Relaxed structures: Pnma Sb2S3(100) on Im-3 IrP3(110)

2 cells of Sb2S3(100) on 2 of IrP3(110), with [010] along [001]; the film is strained by +4.5% and +1.1% in the plane and −1.9% along its normal. The learned potential PET-MAD placed the film on the substrate, for up to three pairs of terminations. DFT then relaxed up to 6 Å on each side of the interface, with the rest of the substrate held and the rest of the film rigid, and the same atoms of each slab alone.

The strained slab of Pnma Sb2S3(100) alone (48 S and 32 Sb atoms), relaxed in r2SCAN+rVV10:
80
Lattice="4.63 6.5479 0 -9.2601 6.5479 0 0 0 35.84" pbc="T T F"
S -5.514 10.829 7.157
S -7.518 7.716 7.298
Sb -5.203 8.427 7.832
Sb -7.312 5.217 7.993
S 0.244 4.286 8.057
S 2.944 7.566 8.154
S -4.992 5.523 9.004
S -2.287 8.897 9.097
Sb 2.974 5.329 9.256
Sb 0.086 2.22 9.405
Sb -1.423 5.586 9.51
Sb 0.199 9.1 9.849
S -3.814 12.089 10.128
S -5.713 8.808 10.213
S -1.694 3.574 10.878
S 0.282 6.796 10.876
Sb -3.429 9.119 11.284
Sb -5.467 5.956 11.397
S -3.11 6.63 11.821
S -0.485 10.046 12.008
S 0.411 1.953 12.927
S 2.726 5.227 12.927
Sb 0.155 4.543 13.56
Sb 2.47 7.817 13.56
S -5.415 8.537 13.853
S -3.1 11.811 13.853
S -2.412 3.959 14.61
S -0.097 7.233 14.61
Sb -7.568 7.611 14.898
Sb -5.253 10.885 14.898
Sb -3.169 6.92 15.516
Sb -0.854 10.194 15.516
S 0.956 4.01 15.82
S 3.271 7.284 15.82
S -5.312 5.981 16.572
S -2.997 9.254 16.572
Sb -1.607 3.446 16.875
Sb 0.709 6.72 16.875
S -1.881 6.025 17.485
S 0.434 9.299 17.485
S -7.657 7.65 18.548
S -5.341 10.924 18.548
Sb -5.071 8.343 19.17
Sb -2.756 11.617 19.17
S 0.486 4.341 19.471
S 2.801 7.615 19.471
S -4.824 5.648 20.236
S -2.509 8.922 20.236
Sb 0.324 1.998 20.518
Sb 2.639 5.272 20.518
Sb -1.759 5.958 21.146
Sb 0.556 9.232 21.146
S -5.873 8.864 21.433
S -3.558 12.138 21.433
S -1.927 3.62 22.196
S 0.388 6.894 22.196
Sb -5.609 6.189 22.498
Sb -3.293 9.463 22.498
S -3.043 6.856 23.116
S -0.729 10.13 23.116
S 0.5 1.906 24.152
S 2.815 5.18 24.152
Sb 0.239 4.546 24.781
Sb 2.554 7.82 24.781
S -5.36 8.501 25.169
S -3.045 11.774 25.169
S -2.325 3.906 25.792
S -0.01 7.18 25.792
Sb -7.563 7.607 26.17
Sb -5.248 10.881 26.17
Sb -3.245 7.008 26.81
Sb -0.93 10.281 26.81
S 1.045 3.972 27.021
S 3.36 7.246 27.021
S -5.279 5.993 27.949
S -2.964 9.267 27.949
Sb -1.631 3.436 28.069
Sb 0.684 6.71 28.069
S -1.81 6 28.703
S 0.505 9.274 28.703
